Relaxed crystal structures

Bi6VO12 (R-3), relaxed in r2SCAN:
{"group": "R-3", "cell": {"a": 10.185, "c": 9.321}, "sites": [["Bi", "18f", 0.0494, 0.2452, 0.6642], ["V", "3a", 0, 0, 0], ["O", "18f", 0.0419, 0.1713, 0.8865], ["O", "18f", 0.0408, 0.2048, 0.3869]]}

V3WO10 (Pm), relaxed in r2SCAN:
{"group": "Pm", "cell": {"a": 11.857, "b": 3.674, "c": 4.022, "beta": 90.87}, "sites": [["W", "1a", 0.099, 0, 0.915], ["V", "1a", 0.4084, 0, 0.9049], ["V", "1b", 0.8831, 0.5, 0.0986], ["V", "1b", 0.5881, 0.5, 0.1164], ["O", "1a", 0.0963, 0, 0.4841], ["O", "1a", 0.3976, 0, 0.5117], ["O", "1a", 0.9274, 0, 0.0053], ["O", "1a", 0.5685, 0, 0.0093], ["O", "1a", 0.2465, 0, -0.0092], ["O", "1b", 0.8945, 0.5, 0.4955], ["O", "1b", 0.5958, 0.5, 0.5093], ["O", "1b", 0.0679, 0.5, -0.0008], ["O", "1b", 0.4251, 0.5, 0.0096], ["O", "1b", 0.7442, 0.5, 0.021]]}

RbV4O10 (C2/m), relaxed in r2SCAN:
{"group": "C2/m", "cell": {"a": 11.485, "b": 3.655, "c": 9.961, "beta": 100.49}, "sites": [["Rb", "2b", 0, 0.5, 0], ["V", "4i", 0.2053, 0, 0.3415], ["V", "4i", 0.9102, 0, 0.3449], ["O", "4i", 0.3798, 0, 0.374], ["O", "4i", 0.066, 0, 0.4056], ["O", "4i", 0.7411, 0, 0.3835], ["O", "4i", 0.9009, 0, 0.1832], ["O", "4i", 0.1617, 0, 0.1806]]}

CsV3O6 (P21/m), relaxed in r2SCAN:
{"group": "P2_1/m", "cell": {"a": 5.06, "b": 8.642, "c": 7.224, "beta": 90.84}, "sites": [["Cs", "2e", 0.2365, 0.25, 0.0096], ["V", "2e", 0.2807, 0.25, 0.5133], ["V", "4f", 0.2444, 0.5862, 0.4964], ["O", "2e", 0.6007, 0.25, 0.3559], ["O", "2e", 0.9282, 0.25, 0.6397], ["O", "4f", 0.0946, 0.0856, 0.3675], ["O", "4f", 0.4254, 0.0803, 0.646]]}

CsV4O8 (Cm), relaxed in r2SCAN:
{"group": "Cm", "cell": {"a": 9.947, "b": 5.733, "c": 7.458, "beta": 103.22}, "sites": [["Cs", "2a", 0, 0, 0], ["V", "2a", 0.1174, 0, 0.5096], ["V", "2a", 0.5974, 0, 0.5112], ["V", "4b", 0.3536, 0.2423, 0.4973], ["O", "2a", 0.3055, 0, 0.6537], ["O", "2a", 0.4114, 0, 0.3517], ["O", "2a", 0.7912, 0, 0.6325], ["O", "2a", 0.92, 0, 0.373], ["O", "4b", 0.0464, 0.2472, 0.6452], ["O", "4b", 0.1632, 0.251, 0.3649]]}

TlV3O6 (P21/m), relaxed in r2SCAN:
{"group": "P2_1/m", "cell": {"a": 5.05, "b": 8.654, "c": 6.818, "beta": 91.78}, "sites": [["Tl", "2e", 0.2295, 0.25, 0.0407], ["V", "2e", 0.284, 0.25, 0.5311], ["V", "4f", 0.2433, 0.5858, 0.4917], ["O", "2e", 0.5926, 0.25, 0.3556], ["O", "2e", 0.9308, 0.25, 0.6532], ["O", "4f", 0.0933, 0.0884, 0.3628], ["O", "4f", 0.428, 0.0766, 0.6583]]}

BaV4O10 (C2/m), relaxed in r2SCAN:
{"group": "C2/m", "cell": {"a": 11.509, "b": 3.71, "c": 9.308, "beta": 101.17}, "sites": [["Ba", "2b", 0, 0.5, 0], ["V", "4i", 0.2053, 0, 0.339], ["V", "4i", 0.9086, 0, 0.3412], ["O", "4i", 0.3781, 0, 0.3654], ["O", "4i", 0.0651, 0, 0.4046], ["O", "4i", 0.7431, 0, 0.3825], ["O", "4i", 0.9022, 0, 0.1637], ["O", "4i", 0.1539, 0, 0.163]]}

CsV4O10 (C2/m), relaxed in r2SCAN:
{"group": "C2/m", "cell": {"a": 11.488, "b": 3.67, "c": 10.366, "beta": 100.09}, "sites": [["Cs", "2b", 0, 0.5, 0], ["V", "4i", 0.2071, 0, 0.3494], ["V", "4i", 0.9109, 0, 0.3522], ["O", "4i", 0.381, 0, 0.3801], ["O", "4i", 0.0665, 0, 0.4093], ["O", "4i", 0.7421, 0, 0.3897], ["O", "4i", 0.9006, 0, 0.1968], ["O", "4i", 0.1662, 0, 0.1947]]}

CuV4O10 (C2/m), relaxed in r2SCAN:
{"group": "C2/m", "cell": {"a": 11.624, "b": 3.622, "c": 9.162, "beta": 110.97}, "sites": [["Cu", "2b", 0, 0.5, 0], ["V", "4i", 0.719, 0, 0.3275], ["V", "4i", 0.0166, 0, 0.3258], ["O", "4i", 0.5601, 0, 0.361], ["O", "4i", 0.8877, 0, 0.3838], ["O", "4i", 0.2056, 0, 0.38], ["O", "4i", 0.965, 0, 0.1358], ["O", "4i", 0.668, 0, 0.1383]]}

LiV4O10 (C2/m), relaxed in r2SCAN:
{"group": "C2/m", "cell": {"a": 11.438, "b": 3.64, "c": 9.325, "beta": 101.07}, "sites": [["Li", "2a", 0, 0, 0], ["V", "4i", 0.2013, 0, 0.3269], ["V", "4i", 0.909, 0, 0.3321], ["O", "4i", 0.3772, 0, 0.3618], ["O", "4i", 0.0659, 0, 0.4016], ["O", "4i", 0.7392, 0, 0.3708], ["O", "4i", 0.9058, 0, 0.1603], ["O", "4i", 0.15, 0, 0.1557]]}

RbV4O10 (P-1), relaxed in PBE0:
{"group": "P-1", "cell": {"a": 6.043, "b": 7.26, "c": 10.175, "alpha": 90.05, "beta": 100.31, "gamma": 107.37}, "sites": [["Rb", "2i", -0.0038, 0.2454, 0.0018], ["V", "2i", 0.4091, 0.1018, 0.3342], ["V", "2i", 0.4066, 0.6042, 0.3426], ["V", "2i", 0.8259, 0.9559, 0.344], ["V", "2i", 0.8197, 0.4549, 0.3422], ["O", "2i", 0.7558, 0.1917, 0.3684], ["O", "2i", 0.7556, 0.6864, 0.371], ["O", "2i", 0.4879, 0.3795, 0.3793], ["O", "2i", 0.4883, 0.8646, 0.3841], ["O", "2i", 0.1216, 0.0295, 0.4029], ["O", "2i", 0.1298, 0.5326, 0.4038], ["O", "2i", 0.8004, 0.9471, 0.187], ["O", "2i", 0.803, 0.4532, 0.1862], ["O", "2i", 0.3172, 0.0776, 0.1774], ["O", "2i", 0.3214, 0.5843, 0.1867]]}

RbV4O10 (Cmcm), relaxed in r2SCAN:
{"group": "Cmcm", "cell": {"a": 3.655, "b": 11.485, "c": 19.59}, "sites": [["Rb", "4c", 0, 0.579, 0.25], ["V", "8f", 0, 0.2303, 0.4208], ["V", "8f", 0, 0.9347, 0.4224], ["O", "8f", 0, 0.3997, 0.437], ["O", "8f", 0, 0.0809, 0.4528], ["O", "8f", 0, 0.7595, 0.4418], ["O", "8f", 0, 0.951, 0.3416], ["O", "8f", 0, 0.2121, 0.3403]]}

RbV4O10 (Immm), relaxed in r2SCAN:
{"group": "Immm", "cell": {"a": 11.078, "b": 3.601, "c": 15.66}, "sites": [["Rb", "2d", 0.5, 0, 0.5], ["V", "8m", 0.1514, 0, 0.2139], ["O", "8m", 0.1426, 0, 0.1122], ["O", "8m", 0.3205, 0, 0.2543], ["O", "4i", 0, 0, 0.251]]}

RbV4O10 (P21/m), relaxed in r2SCAN:
{"group": "P2_1/m", "cell": {"a": 7.147, "b": 11.165, "c": 7.265, "beta": 119.95}, "sites": [["Rb", "2e", 0.1816, 0.25, 0.6089], ["V", "4f", 0.1685, 0.0987, 0.0886], ["V", "4f", 0.6737, 0.0976, 0.0943], ["O", "4f", 0.2925, 0.1064, 0.3392], ["O", "4f", 0.8054, 0.0997, 0.346], ["O", "4f", 0.1226, 0.9284, 0.9968], ["O", "4f", 0.6253, 0.9283, 0.9985], ["O", "2e", 0.1229, 0.25, 0.9937], ["O", "2e", 0.6273, 0.25, 1.0068]]}
